Relaxed structures from a DFT study of these cases:
- (benzene)(1,3-cyclohexadiene)ruthenium adsorbed on a full inhibitor layer of (dimethylamino)trimethylsilane (bound by SiMe3(NMe2) → SiC5H14N* + ½ H2; 1.9 per nm²) on bare Ru(0001)
- the reaction Ru(C6H6)(chd) → C12H13Ru* + H* (by C-H scission; Ru(C6H6)(chd) = (benzene)(1,3-cyclohexadiene)ruthenium) at a full inhibitor layer of (dimethylamino)trimethylsilane (bound by SiMe3(NMe2) → SiC5H14N* + ½ H2; 1.9 per nm²) on bare Ru(0001)
- the reaction Ru(C6H6)(chd) → Ru(chd)* + C6H6* (Ru(C6H6)(chd) = (benzene)(1,3-cyclohexadiene)ruthenium) at a full inhibitor layer of (dimethylamino)trimethylsilane (bound by SiMe3(NMe2) → SiC5H14N* + ½ H2; 1.9 per nm²) on bare Ru(0001)
- (benzene)(1,3-cyclohexadiene)ruthenium adsorbed on a full inhibitor layer of (dimethylamino)trimethylsilane (bound by SiMe3(NMe2) → SiC5H14N* + ½ H2; 1.9 per nm²), less one molecule per cell, on bare Ru(0001)
- the reaction Ru(C6H6)(chd) → C12H13Ru* + H* (by C-H scission; Ru(C6H6)(chd) = (benzene)(1,3-cyclohexadiene)ruthenium) at a full inhibitor layer of (dimethylamino)trimethylsilane (bound by SiMe3(NMe2) → SiC5H14N* + ½ H2; 1.9 per nm²), less one molecule per cell, on bare Ru(0001)

They can include metastable forms and reference structures, such as a clean host or a free molecule. Learned potentials proposed many of the starting structures, and made any amorphous part.

A slab (C27H56N3Ru101Si3), relaxed in r2SCAN+rVV10 with the first 50 atoms held:
190
Lattice="13.485 0 0 -6.7425 11.6784 0 0 0 30" pbc="T T F"
Ru 0 1.557 6
Ru 2.697 1.557 6
Ru 5.394 1.557 6
Ru 8.091 1.557 6
Ru 10.788 1.557 6
Ru -1.349 3.893 6
Ru 1.348 3.893 6
Ru 4.045 3.893 6
Ru 6.742 3.893 6
Ru 9.439 3.893 6
Ru -2.697 6.229 6
Ru 0 6.229 6
Ru 2.697 6.229 6
Ru 5.394 6.229 6
Ru 8.091 6.229 6
Ru -4.046 8.564 6
Ru -1.349 8.564 6
Ru 1.348 8.564 6
Ru 4.045 8.564 6
Ru 6.742 8.564 6
Ru -5.394 10.9 6
Ru -2.697 10.9 6
Ru 0 10.9 6
Ru 2.697 10.9 6
Ru 5.394 10.9 6
Ru 1.348 0.779 8.126
Ru 4.045 0.779 8.126
Ru 6.742 0.779 8.126
Ru 9.439 0.779 8.126
Ru 12.136 0.779 8.126
Ru 0 3.114 8.126
Ru 2.697 3.114 8.126
Ru 5.394 3.114 8.126
Ru 8.091 3.114 8.126
Ru 10.788 3.114 8.126
Ru -1.349 5.45 8.126
Ru 1.348 5.45 8.126
Ru 4.045 5.45 8.126
Ru 6.742 5.45 8.126
Ru 9.439 5.45 8.126
Ru -2.697 7.786 8.126
Ru 0 7.786 8.126
Ru 2.697 7.786 8.126
Ru 5.394 7.786 8.126
Ru 8.091 7.786 8.126
Ru -4.046 10.121 8.126
Ru -1.349 10.121 8.126
Ru 1.348 10.121 8.126
Ru 4.045 10.121 8.126
Ru 6.742 10.121 8.126
Ru 0.003 1.568 10.247
Ru 2.694 1.565 10.249
Ru 10.783 1.552 10.248
Ru 4.052 3.901 10.249
Ru 9.442 3.891 10.248
Ru 0.005 6.218 10.249
Ru 8.079 6.226 10.245
Ru 4.037 8.564 10.247
Ru 6.735 8.563 10.242
Ru 5.397 1.563 10.255
Ru 8.089 1.56 10.253
Ru -1.336 3.893 10.256
Ru 1.344 3.889 10.264
Ru 6.738 3.904 10.257
Ru -2.69 6.223 10.253
Ru 2.697 6.227 10.256
Ru 5.401 6.224 10.259
Ru -4.058 8.555 10.251
Ru -1.344 8.564 10.26
Ru 1.347 8.573 10.263
Ru -5.394 10.916 10.251
Ru -2.684 10.895 10.255
Ru 0.009 10.889 10.255
Ru 2.689 10.891 10.255
Ru 5.388 10.9 10.254
Ru 1.34 0.744 12.33
Ru 4.063 0.803 12.281
Ru 6.731 0.818 12.283
Ru 9.459 0.795 12.288
Ru 12.104 0.751 12.272
Ru 2.73 3.131 12.312
Ru 5.398 3.095 12.293
Ru 8.095 3.084 12.291
Ru 10.761 3.122 12.285
Ru -1.366 5.448 12.287
Ru 9.48 5.43 12.271
Ru 1.378 5.46 12.291
Ru 4.023 5.465 12.295
Ru -2.699 7.769 12.289
Ru 0.007 7.75 12.321
Ru 2.718 7.751 12.288
Ru 5.371 7.8 12.3
Ru 8.124 7.795 12.32
Ru -4.048 10.12 12.277
Ru -1.365 10.145 12.349
Ru 4.07 10.125 12.289
Ru 6.724 10.121 12.282
Ru -0.022 3.101 12.394
Ru 6.766 5.454 12.4
Ru 1.363 10.136 12.395
H 0.265 7.217 14.32
C 1.253 0.288 14.422
C 8.672 7.969 14.375
H 2.733 3.666 14.527
C -1.599 10.358 14.479
H 11.181 3.006 14.62
H -3.83 7.538 14.636
H 5.039 7.902 14.647
H 9.203 0.387 14.678
N -0.182 2.969 14.683
H 7.882 3.528 14.659
N 6.969 5.443 14.697
H -4.811 9.012 14.733
N 1.401 10.229 14.68
H -6.318 11.297 14.701
H 7.441 0.552 14.84
H 11.889 1.38 14.761
H 9.024 4.888 14.763
H -2.505 9.841 14.83
H 3.484 9.91 14.819
H -1.698 11.411 14.776
H -4.557 11.485 14.764
H 5.53 3.918 14.883
H 0.838 4.812 14.943
H -0.927 4.928 14.881
H 2.511 8.429 14.867
H 4.87 5.55 15.001
H 3.558 2.2 15.056
C 11.994 2.422 15.086
C 8.047 4.523 15.105
C 1.561 11.624 15.138
C -0.141 7.711 15.233
C 2.554 9.469 15.203
Si 1.134 1.888 15.33
C 2.721 2.863 15.29
C -0.089 4.327 15.255
C 5.717 4.921 15.283
Si 7.348 7.11 15.339
Si -0.168 9.573 15.33
H -1.158 7.332 15.367
C 5.74 8.048 15.483
H 5.943 9.122 15.538
H 0.482 7.307 16.038
H 5.592 2.071 16.085
H 11.861 2.474 16.175
H 2.936 3.349 16.248
H 8.072 4.409 16.198
H 1.676 11.671 16.23
H 2.585 9.499 16.302
H -0.14 4.304 16.355
H 5.787 4.853 16.379
H 5.213 7.751 16.396
H 3.655 0.705 16.884
C 0.666 1.549 17.129
C 5.545 1.744 17.117
H 8.973 6.456 17.139
C 7.968 6.88 17.103
H -0.089 0.762 17.198
C -0.154 9.904 17.184
H -0.151 10.961 17.447
H 3.773 5.099 17.519
C 4.445 0.981 17.571
H 8.018 7.871 17.567
H -1.065 9.474 17.611
H 1.55 1.209 17.675
H 0.284 2.424 17.662
H 7.362 2.766 17.699
H 7.313 6.266 17.726
H 0.691 9.422 17.685
C 6.554 2.125 18.029
C 3.86 4.707 18.528
H 1.947 3.626 18.557
C 4.385 0.564 18.922
Ru 4.636 2.758 18.925
H 5.895 5.289 18.876
C 2.842 3.896 19.106
H 3.528 0.007 19.278
C 6.52 1.673 19.382
C 5.023 4.844 19.35
C 5.438 0.89 19.821
H 7.297 1.969 20.074
C 3.179 3.372 20.394
H 2.52 2.596 20.78
C 4.881 5.152 20.828
H 5.375 0.587 20.858
H 4.641 6.215 20.964
H 5.844 4.991 21.319
C 3.799 4.262 21.452
H 3.021 4.869 21.933
H 4.226 3.634 22.237

A slab (C27H56N3Ru101Si3), relaxed in r2SCAN+rVV10 with the first 50 atoms held:
190
Lattice="13.485 0 0 -6.7425 11.6784 0 0 0 30" pbc="T T F"
Ru 0 1.557 6
Ru 2.697 1.557 6
Ru 5.394 1.557 6
Ru 8.091 1.557 6
Ru 10.788 1.557 6
Ru -1.349 3.893 6
Ru 1.348 3.893 6
Ru 4.045 3.893 6
Ru 6.742 3.893 6
Ru 9.439 3.893 6
Ru -2.697 6.229 6
Ru 0 6.229 6
Ru 2.697 6.229 6
Ru 5.394 6.229 6
Ru 8.091 6.229 6
Ru -4.046 8.564 6
Ru -1.349 8.564 6
Ru 1.348 8.564 6
Ru 4.045 8.564 6
Ru 6.742 8.564 6
Ru -5.394 10.9 6
Ru -2.697 10.9 6
Ru 0 10.9 6
Ru 2.697 10.9 6
Ru 5.394 10.9 6
Ru 1.348 0.779 8.126
Ru 4.045 0.779 8.126
Ru 6.742 0.779 8.126
Ru 9.439 0.779 8.126
Ru 12.136 0.779 8.126
Ru 0 3.114 8.126
Ru 2.697 3.114 8.126
Ru 5.394 3.114 8.126
Ru 8.091 3.114 8.126
Ru 10.788 3.114 8.126
Ru -1.349 5.45 8.126
Ru 1.348 5.45 8.126
Ru 4.045 5.45 8.126
Ru 6.742 5.45 8.126
Ru 9.439 5.45 8.126
Ru -2.697 7.786 8.126
Ru 0 7.786 8.126
Ru 2.697 7.786 8.126
Ru 5.394 7.786 8.126
Ru 8.091 7.786 8.126
Ru -4.046 10.121 8.126
Ru -1.349 10.121 8.126
Ru 1.348 10.121 8.126
Ru 4.045 10.121 8.126
Ru 6.742 10.121 8.126
Ru 2.696 1.564 10.239
Ru 5.398 1.569 10.246
Ru 4.046 3.892 10.25
Ru -2.688 6.221 10.246
Ru 0 6.228 10.249
Ru -1.339 8.561 10.24
Ru 6.735 8.56 10.242
Ru 5.384 10.896 10.248
Ru 0.009 1.567 10.253
Ru 8.096 1.558 10.252
Ru 10.784 1.557 10.255
Ru -1.339 3.889 10.25
Ru 1.347 3.885 10.261
Ru 6.74 3.903 10.254
Ru 9.44 3.889 10.251
Ru 2.698 6.226 10.259
Ru 5.402 6.232 10.261
Ru 8.078 6.23 10.251
Ru -4.059 8.57 10.253
Ru 1.343 8.569 10.261
Ru 4.045 8.566 10.251
Ru -5.382 10.909 10.254
Ru -2.695 10.884 10.253
Ru 0.007 10.887 10.253
Ru 2.689 10.894 10.255
Ru 12.136 0.748 12.301
Ru 1.309 0.758 12.341
Ru 4.037 0.769 12.298
Ru 6.723 0.797 12.301
Ru 9.449 0.802 12.294
Ru 2.72 3.121 12.296
Ru 5.361 3.128 12.286
Ru 8.108 3.09 12.292
Ru 10.76 3.109 12.291
Ru 4.026 5.444 12.297
Ru -1.319 5.471 12.283
Ru 1.361 5.471 12.294
Ru 9.47 5.459 12.296
Ru -2.694 7.801 12.299
Ru -0.005 7.761 12.294
Ru 2.715 7.765 12.295
Ru 5.374 7.803 12.296
Ru 8.136 7.759 12.339
Ru -4.046 10.121 12.3
Ru 4.053 10.09 12.287
Ru 6.76 10.107 12.298
Ru -1.346 10.167 12.341
Ru -0.008 3.152 12.404
Ru 6.71 5.436 12.407
Ru 1.384 10.093 12.412
C 0.082 0.287 14.069
C 9.194 6.927 14.051
C -1.149 11.499 14.051
H 12.431 0.496 14.181
H 6.357 0.692 14.169
H 9.572 5.834 14.166
H 4.672 0.268 14.484
H -3.448 7.503 14.486
H 6.911 10.953 14.513
N -0.086 3.151 14.725
N 6.765 5.408 14.74
N 1.369 10.103 14.746
H 3.045 2.249 14.817
H 11.39 2.448 14.838
H 6.69 3.302 14.788
H 8.332 3.965 14.791
H -1.908 4.208 14.782
H 3.272 11.008 14.831
H 8.666 0.477 14.871
H 1.688 4.299 14.939
H 0.187 5.234 14.918
H -1.085 7.987 14.918
H 6.059 8.579 14.897
H 4.8 4.672 14.953
H 4.923 6.434 15.01
H 1.311 7.986 14.951
H 2.93 8.698 14.956
C -1.484 3.284 15.193
C 7.318 4.11 15.181
C 2.265 11.179 15.23
Si 0.652 1.587 15.281
C 0.651 4.308 15.278
C 5.407 5.508 15.323
Si 7.803 6.797 15.286
C 1.898 8.836 15.301
Si -0.346 10.364 15.296
C 2.466 1.829 15.647
C 6.784 8.31 15.671
C -1.181 8.745 15.701
H -2.249 8.951 15.825
H 7.48 9.151 15.767
H 2.9 0.85 15.881
H -1.531 3.331 16.289
H 7.343 4.038 16.276
H 2.315 11.189 16.327
H 0.619 4.303 16.376
H 5.441 5.457 16.423
H 1.898 8.858 16.401
H 2.582 2.476 16.525
H 6.268 8.189 16.629
H -0.801 8.343 16.646
H 2.851 5.578 16.702
H 6.853 0.617 16.853
H 12.329 0.923 16.908
H 9.226 5.471 16.901
C 8.563 6.337 16.949
C -0.288 11.283 16.94
C -0.091 1.157 16.96
H 5.168 2.818 17.116
H 0.419 0.266 17.341
H 9.163 7.187 17.291
H -1.311 11.369 17.321
H 1.561 6.521 17.426
H 4.317 7.195 17.44
C 2.509 6.009 17.648
H 0.051 1.952 17.698
H 7.802 6.156 17.714
H 0.293 10.752 17.699
C 5.188 2.845 18.198
C 3.553 6.989 18.192
H 1.611 4.101 18.306
H 6.88 4.188 18.332
H 3.432 1.584 18.436
H 3.091 7.958 18.43
C 2.281 4.89 18.645
C 6.154 3.606 18.884
C 4.206 2.137 18.953
C 4.193 6.424 19.449
Ru 4.134 4.258 19.56
H 5.118 6.909 19.754
C 2.264 5.15 20.054
C 6.141 3.681 20.302
C 4.221 2.161 20.365
C 3.332 5.979 20.506
H 1.585 4.666 20.747
H 6.853 4.317 20.813
H 3.466 1.62 20.921
C 5.169 2.964 21.043
H 3.505 6.167 21.56
H 5.153 3.03 22.124

A slab (C15H42N3Ru100Si3), relaxed in r2SCAN+rVV10 with the first 50 atoms held:
163
Lattice="13.485 0 0 -6.7425 11.6784 0 0 0 25" pbc="T T F"
Ru 0 1.557 6
Ru 2.697 1.557 6
Ru 5.394 1.557 6
Ru 8.091 1.557 6
Ru 10.788 1.557 6
Ru -1.349 3.893 6
Ru 1.348 3.893 6
Ru 4.045 3.893 6
Ru 6.742 3.893 6
Ru 9.439 3.893 6
Ru -2.697 6.229 6
Ru 0 6.229 6
Ru 2.697 6.229 6
Ru 5.394 6.229 6
Ru 8.091 6.229 6
Ru -4.046 8.564 6
Ru -1.349 8.564 6
Ru 1.348 8.564 6
Ru 4.045 8.564 6
Ru 6.742 8.564 6
Ru -5.394 10.9 6
Ru -2.697 10.9 6
Ru 0 10.9 6
Ru 2.697 10.9 6
Ru 5.394 10.9 6
Ru 1.348 0.779 8.126
Ru 4.045 0.779 8.126
Ru 6.742 0.779 8.126
Ru 9.439 0.779 8.126
Ru 12.136 0.779 8.126
Ru 0 3.114 8.126
Ru 2.697 3.114 8.126
Ru 5.394 3.114 8.126
Ru 8.091 3.114 8.126
Ru 10.788 3.114 8.126
Ru -1.349 5.45 8.126
Ru 1.348 5.45 8.126
Ru 4.045 5.45 8.126
Ru 6.742 5.45 8.126
Ru 9.439 5.45 8.126
Ru -2.697 7.786 8.126
Ru 0 7.786 8.126
Ru 2.697 7.786 8.126
Ru 5.394 7.786 8.126
Ru 8.091 7.786 8.126
Ru -4.046 10.121 8.126
Ru -1.349 10.121 8.126
Ru 1.348 10.121 8.126
Ru 4.045 10.121 8.126
Ru 6.742 10.121 8.126
Ru 2.695 1.565 10.239
Ru 5.398 1.569 10.245
Ru 8.095 1.559 10.25
Ru 4.046 3.892 10.249
Ru 9.44 3.888 10.25
Ru -2.687 6.22 10.246
Ru -0.001 6.228 10.249
Ru -1.339 8.561 10.24
Ru 4.045 8.567 10.249
Ru 6.735 8.559 10.241
Ru 5.384 10.895 10.246
Ru 0.008 1.568 10.252
Ru 10.783 1.56 10.252
Ru -1.338 3.888 10.254
Ru 1.347 3.885 10.261
Ru 6.742 3.903 10.255
Ru 2.697 6.226 10.257
Ru 5.402 6.232 10.26
Ru 8.078 6.23 10.252
Ru -4.058 8.57 10.253
Ru 1.342 8.569 10.261
Ru -5.383 10.908 10.253
Ru -2.696 10.884 10.252
Ru 0.007 10.887 10.252
Ru 2.688 10.894 10.254
Ru 12.13 0.749 12.298
Ru 1.308 0.758 12.339
Ru 4.037 0.77 12.297
Ru 6.723 0.798 12.298
Ru 9.447 0.805 12.293
Ru 2.721 3.119 12.294
Ru 5.361 3.13 12.286
Ru 8.111 3.093 12.293
Ru 10.762 3.108 12.292
Ru 4.027 5.443 12.294
Ru -1.316 5.468 12.286
Ru 1.357 5.473 12.293
Ru 9.469 5.455 12.296
Ru -2.696 7.798 12.3
Ru -0.005 7.761 12.294
Ru 2.715 7.767 12.292
Ru 5.373 7.805 12.293
Ru 8.136 7.758 12.339
Ru -4.045 10.12 12.299
Ru 4.049 10.088 12.286
Ru 6.758 10.112 12.301
Ru -1.347 10.169 12.34
Ru 0.004 3.149 12.412
Ru 6.709 5.44 12.41
Ru 1.382 10.094 12.411
C 0.048 0.245 14.04
C 9.209 6.918 14.042
C -1.151 11.513 14.042
H 12.395 0.474 14.158
H 6.357 0.706 14.159
H 9.576 5.819 14.159
H 4.673 0.286 14.476
H -3.424 7.485 14.476
H 6.857 10.903 14.476
N -0.003 3.119 14.749
N 6.736 5.452 14.748
N 1.359 10.105 14.749
H 6.544 3.354 14.829
H -1.733 4.321 14.83
H 3.276 10.978 14.83
H 8.691 0.469 14.864
H 3.048 2.055 14.935
H 11.424 2.582 14.856
H 8.218 3.927 14.856
H 4.731 4.829 14.938
H 0.438 5.171 14.948
H -1.106 8.017 14.944
H 1.269 7.992 14.95
H 6.166 8.639 14.937
H 2.898 8.677 14.943
H 1.86 4.12 14.959
H 4.95 6.583 14.961
C -1.384 3.36 15.225
C 7.207 4.132 15.224
C 2.273 11.167 15.228
Si 0.621 1.5 15.295
C 0.829 4.211 15.304
C 5.376 5.638 15.3
Si 7.837 6.793 15.297
C 1.873 8.83 15.298
Si -0.353 10.39 15.296
C 2.437 1.584 15.71
C 6.875 8.336 15.712
C -1.204 8.784 15.716
H 2.797 0.556 15.826
H -2.273 9 15.825
H 7.601 9.149 15.824
H -1.427 3.39 16.322
H 7.201 4.078 16.322
H 2.324 11.184 16.325
H 0.804 4.206 16.405
H 5.391 5.61 16.401
H 1.881 8.851 16.399
H 2.589 2.105 16.66
H 6.349 8.221 16.664
H -0.839 8.39 16.67
H 6.864 0.662 16.813
H 12.192 0.907 16.82
H 9.285 5.413 16.825
C -0.219 1.077 16.927
C 8.616 6.269 16.929
C -0.286 11.334 16.924
H 0.222 0.15 17.307
H 9.21 7.106 17.307
H -1.308 11.435 17.302
H -0.069 1.844 17.692
H 7.872 6.03 17.695
H 0.293 10.814 17.693

A slab (C27H56N3Ru101Si3), relaxed in r2SCAN+rVV10 with the first 50 atoms held:
190
Lattice="13.485 0 0 -6.7425 11.6784 0 0 0 30" pbc="T T F"
Ru 0 1.557 6
Ru 2.697 1.557 6
Ru 5.394 1.557 6
Ru 8.091 1.557 6
Ru 10.788 1.557 6
Ru -1.349 3.893 6
Ru 1.348 3.893 6
Ru 4.045 3.893 6
Ru 6.742 3.893 6
Ru 9.439 3.893 6
Ru -2.697 6.229 6
Ru 0 6.229 6
Ru 2.697 6.229 6
Ru 5.394 6.229 6
Ru 8.091 6.229 6
Ru -4.046 8.564 6
Ru -1.349 8.564 6
Ru 1.348 8.564 6
Ru 4.045 8.564 6
Ru 6.742 8.564 6
Ru -5.394 10.9 6
Ru -2.697 10.9 6
Ru 0 10.9 6
Ru 2.697 10.9 6
Ru 5.394 10.9 6
Ru 1.348 0.779 8.126
Ru 4.045 0.779 8.126
Ru 6.742 0.779 8.126
Ru 9.439 0.779 8.126
Ru 12.136 0.779 8.126
Ru 0 3.114 8.126
Ru 2.697 3.114 8.126
Ru 5.394 3.114 8.126
Ru 8.091 3.114 8.126
Ru 10.788 3.114 8.126
Ru -1.349 5.45 8.126
Ru 1.348 5.45 8.126
Ru 4.045 5.45 8.126
Ru 6.742 5.45 8.126
Ru 9.439 5.45 8.126
Ru -2.697 7.786 8.126
Ru 0 7.786 8.126
Ru 2.697 7.786 8.126
Ru 5.394 7.786 8.126
Ru 8.091 7.786 8.126
Ru -4.046 10.121 8.126
Ru -1.349 10.121 8.126
Ru 1.348 10.121 8.126
Ru 4.045 10.121 8.126
Ru 6.742 10.121 8.126
Ru 0.007 1.562 10.188
Ru 2.702 1.556 10.24
Ru 10.789 1.559 10.249
Ru 1.33 3.886 10.25
Ru 6.733 3.883 10.228
Ru -0.004 6.22 10.246
Ru 5.388 6.221 10.234
Ru -1.354 8.564 10.22
Ru 4.036 8.568 10.246
Ru 6.742 8.557 10.235
Ru -2.68 10.899 10.246
Ru 2.687 10.896 10.248
Ru 5.397 1.577 10.268
Ru 8.088 1.551 10.259
Ru -1.337 3.888 10.256
Ru 4.056 3.896 10.258
Ru 9.437 3.897 10.255
Ru -2.695 6.23 10.258
Ru 2.688 6.234 10.256
Ru 8.087 6.223 10.269
Ru -4.038 8.589 10.268
Ru 1.335 8.569 10.263
Ru -5.381 10.904 10.252
Ru 0.002 10.881 10.272
Ru 5.387 10.895 10.26
Ru 1.355 0.807 12.347
Ru 3.996 0.824 12.292
Ru 6.739 0.753 12.307
Ru 9.442 0.803 12.281
Ru 12.125 0.766 12.304
Ru 2.71 3.15 12.296
Ru 8.117 3.114 12.283
Ru 10.733 3.096 12.288
Ru 1.348 5.447 12.293
Ru 3.965 5.442 12.284
Ru 9.443 5.447 12.283
Ru 6.725 5.498 12.299
Ru -2.677 7.828 12.275
Ru -0.011 7.785 12.281
Ru 2.691 7.766 12.28
Ru 5.388 7.758 12.312
Ru 8.121 7.774 12.296
Ru 4.046 10.113 12.274
Ru 6.721 10.093 12.291
Ru 5.391 3.182 12.404
Ru -1.385 5.48 12.389
Ru -4.094 10.11 12.448
Ru -1.302 10.13 12.393
Ru 1.403 10.099 12.411
Ru -0.021 3.128 12.505
H 2.659 0.05 13.393
C 0.075 1.485 13.762
H 12.488 0.934 14.024
H 6.094 0.681 14.101
C 6.467 6.606 14.114
H 5.71 7.458 14.239
C -0.936 11.248 14.205
C -4.763 9.546 14.35
H 6.741 10.566 14.28
H 3.83 10.458 14.545
Si -0.778 3.807 14.645
H 7.871 3.783 14.573
H 9.912 4.765 14.606
N -1.579 5.464 14.592
H 7.392 7.012 14.554
H 2.968 8.336 14.59
H -1.952 11.348 14.623
H 9.562 0.231 14.724
H 7.28 2.115 14.673
N 5.77 3.607 14.72
N 1.762 10.056 14.74
H 0.45 1.435 14.789
H 3.248 5.758 14.772
H -3.389 6.528 14.766
H -1.127 7.501 14.805
C 7.398 9.85 14.819
H 10.491 2.598 15.046
C 7.125 3.125 15.05
H 0.245 6.407 14.984
H 1.268 8.015 14.994
C -2.965 5.561 15.054
H -2.893 8.77 15.066
C 2.944 10.875 15.058
H 4.872 1.77 15.248
H 3.772 3.144 15.183
C -0.81 6.534 15.214
C 2.099 8.69 15.169
Si 5.695 5.348 15.259
C -3.942 8.893 15.314
C 4.772 2.828 15.478
H 1.387 4.711 15.53
Si 0.235 10.672 15.523
C 11.413 2.789 15.607
C 3.926 5.791 15.634
H 2.531 1.431 15.734
H 11.823 1.815 15.882
C 0.621 4.029 15.897
H 3.931 6.817 16.012
C 6.853 9.287 16.01
H 1.114 3.074 16.077
H 7.312 3.128 16.129
H -3.028 5.468 16.149
H 3.163 10.871 16.137
H 2.377 8.662 16.234
H -0.946 6.536 16.305
H -1.352 8.858 16.271
H 5.825 9.492 16.288
H 8.225 1.071 16.36
H 3.519 5.147 16.417
H 11.152 3.31 16.534
Ru -4.893 10.514 16.544
H 4.426 0.045 16.634
H 4.888 2.952 16.566
C -4.428 8.367 16.55
C 7.527 0.327 16.736
C 2.446 0.868 16.658
C -0.527 9.422 16.692
H 7.656 5.448 16.845
H 0.253 4.397 16.861
C 6.568 5.397 16.925
C 7.692 8.543 16.876
H 0.282 1.163 16.977
H 6.645 0.85 17.119
H 0.198 8.719 17.104
C 3.506 0.078 17.209
H -3.761 7.848 17.227
C 1.196 0.693 17.322
H 6.234 6.299 17.442
H -0.933 9.995 17.529
H 6.309 4.547 17.562
H 1.256 11.512 17.592
H 7.315 8.193 17.827
C -5.505 11.414 18.39
C 3.695 0.032 18.713
H 7.014 11.1 18.782
H -2.326 10.929 18.967
H 4.133 0.978 19.062
C -4.387 11.444 19.41
H -4.362 10.485 19.935
H 2.148 0.528 20.173

A slab (C27H56N3Ru101Si3), relaxed in r2SCAN+rVV10 with the first 50 atoms held:
190
Lattice="13.485 0 0 -6.7425 11.6784 0 0 0 30" pbc="T T F"
Ru 0 1.557 6
Ru 2.697 1.557 6
Ru 5.394 1.557 6
Ru 8.091 1.557 6
Ru 10.788 1.557 6
Ru -1.349 3.893 6
Ru 1.348 3.893 6
Ru 4.045 3.893 6
Ru 6.742 3.893 6
Ru 9.439 3.893 6
Ru -2.697 6.229 6
Ru 0 6.229 6
Ru 2.697 6.229 6
Ru 5.394 6.229 6
Ru 8.091 6.229 6
Ru -4.046 8.564 6
Ru -1.349 8.564 6
Ru 1.348 8.564 6
Ru 4.045 8.564 6
Ru 6.742 8.564 6
Ru -5.394 10.9 6
Ru -2.697 10.9 6
Ru 0 10.9 6
Ru 2.697 10.9 6
Ru 5.394 10.9 6
Ru 1.348 0.779 8.126
Ru 4.045 0.779 8.126
Ru 6.742 0.779 8.126
Ru 9.439 0.779 8.126
Ru 12.136 0.779 8.126
Ru 0 3.114 8.126
Ru 2.697 3.114 8.126
Ru 5.394 3.114 8.126
Ru 8.091 3.114 8.126
Ru 10.788 3.114 8.126
Ru -1.349 5.45 8.126
Ru 1.348 5.45 8.126
Ru 4.045 5.45 8.126
Ru 6.742 5.45 8.126
Ru 9.439 5.45 8.126
Ru -2.697 7.786 8.126
Ru 0 7.786 8.126
Ru 2.697 7.786 8.126
Ru 5.394 7.786 8.126
Ru 8.091 7.786 8.126
Ru -4.046 10.121 8.126
Ru -1.349 10.121 8.126
Ru 1.348 10.121 8.126
Ru 4.045 10.121 8.126
Ru 6.742 10.121 8.126
Ru 8.089 1.547 10.24
Ru 0.013 1.558 10.197
Ru 10.789 1.559 10.247
Ru 6.731 3.881 10.227
Ru -0.005 6.221 10.246
Ru 5.383 6.224 10.228
Ru -1.351 8.554 10.237
Ru 4.031 8.568 10.244
Ru 6.741 8.558 10.23
Ru -5.382 10.904 10.242
Ru -2.695 10.901 10.231
Ru 2.688 10.897 10.248
Ru 2.701 1.548 10.252
Ru 5.411 1.571 10.291
Ru -1.338 3.886 10.257
Ru 1.327 3.883 10.252
Ru 4.056 3.894 10.257
Ru 9.438 3.894 10.255
Ru -2.701 6.23 10.259
Ru 2.689 6.234 10.254
Ru 8.087 6.218 10.262
Ru -4.042 8.586 10.26
Ru 1.336 8.568 10.266
Ru 0.017 10.904 10.264
Ru 5.386 10.892 10.259
Ru 4.027 0.787 12.318
Ru 9.431 0.803 12.278
Ru 12.12 0.764 12.301
Ru 8.107 3.099 12.285
Ru 10.727 3.094 12.29
Ru 2.706 3.163 12.319
Ru 1.359 5.446 12.292
Ru 3.964 5.441 12.285
Ru 9.439 5.434 12.28
Ru 6.724 5.506 12.294
Ru -2.7 7.802 12.274
Ru -0.002 7.767 12.284
Ru 2.692 7.766 12.283
Ru 5.388 7.772 12.306
Ru 8.111 7.76 12.291
Ru -1.344 10.115 12.304
Ru 4.044 10.108 12.272
Ru 6.733 10.105 12.289
Ru 6.725 0.708 12.372
Ru 1.352 0.775 12.378
Ru 5.404 3.202 12.396
Ru -1.395 5.483 12.391
Ru -4.09 10.134 12.394
Ru 1.407 10.1 12.41
Ru -0.033 3.14 12.5
H 2.715 1.59 13.377
C 0.044 1.488 13.754
H 12.457 0.951 14.027
C 6.567 6.732 14.049
H -1.364 10.366 14.135
H 5.79 7.566 14.205
C -0.873 11.43 14.154
H 6.78 10.592 14.299
H 7.89 3.652 14.435
C -4.654 9.74 14.373
H 7.498 7.158 14.475
H 3.87 10.437 14.51
H 5.019 0.313 14.578
Si -0.766 3.869 14.637
H 9.898 4.839 14.641
N -1.584 5.519 14.592
H 9.688 0.277 14.655
H 7.096 2.065 14.671
N 5.786 3.713 14.686
H 2.861 8.368 14.676
N 1.78 10.168 14.746
H 0.427 1.449 14.78
H -3.379 6.601 14.804
H -1.177 7.56 14.764
H 3.392 5.935 14.854
H 0.234 6.505 14.904
C 7.494 9.952 14.855
C 7.094 3.108 14.982
C 3.014 10.924 15.018
H 10.514 2.663 15.057
C -2.961 5.626 15.08
H 1.154 8.182 15.108
H -2.739 9.052 15.095
H 4.776 1.961 15.246
H 3.769 3.405 15.211
Si 5.84 5.462 15.218
C -0.815 6.608 15.175
C 2.029 8.805 15.247
C -3.792 9.132 15.335
C 4.753 3.02 15.479
H 1.412 4.802 15.469
Si 0.328 10.95 15.511
C 11.439 2.85 15.615
C 4.109 5.98 15.683
H 2.504 1.655 15.776
H 11.847 1.874 15.887
C 0.649 4.13 15.865
H 7.347 3.168 16.045
H 4.166 7.022 16.012
H 1.142 3.18 16.065
C 6.996 9.374 16.058
H 3.248 10.942 16.094
H -3 5.532 16.176
H -0.836 8.818 16.182
H 8.411 1.287 16.334
H -0.908 6.622 16.271
H 2.31 8.812 16.311
H 5.96 9.525 16.343
H 11.182 3.37 16.544
H 3.719 5.384 16.51
H 4.451 0.338 16.641
H 4.911 3.137 16.562
C -4.236 8.582 16.577
Ru -4.812 10.704 16.569
C 7.682 0.575 16.713
C 2.445 1.079 16.692
H 7.91 5.456 16.652
C -0.469 9.714 16.671
H 0.292 4.524 16.823
C 6.83 5.476 16.814
C 7.883 8.686 16.922
H 0.274 1.291 17.035
H 6.832 1.13 17.119
H -1.329 10.189 17.148
C 3.539 0.328 17.229
H -3.531 8.104 17.246
H 6.594 6.407 17.331
C 1.208 0.852 17.367
H 8.141 0.039 17.549
H 6.567 4.654 17.486
H 0.225 9.408 17.458
H 7.537 8.324 17.881
C -5.443 11.567 18.427
C 3.748 0.284 18.73
H -6.392 11.21 18.826
H -2.232 11.216 18.973
H 4.142 1.249 19.08
C -4.316 11.628 19.435
H -4.245 10.662 19.944
H 2.198 0.69 20.214
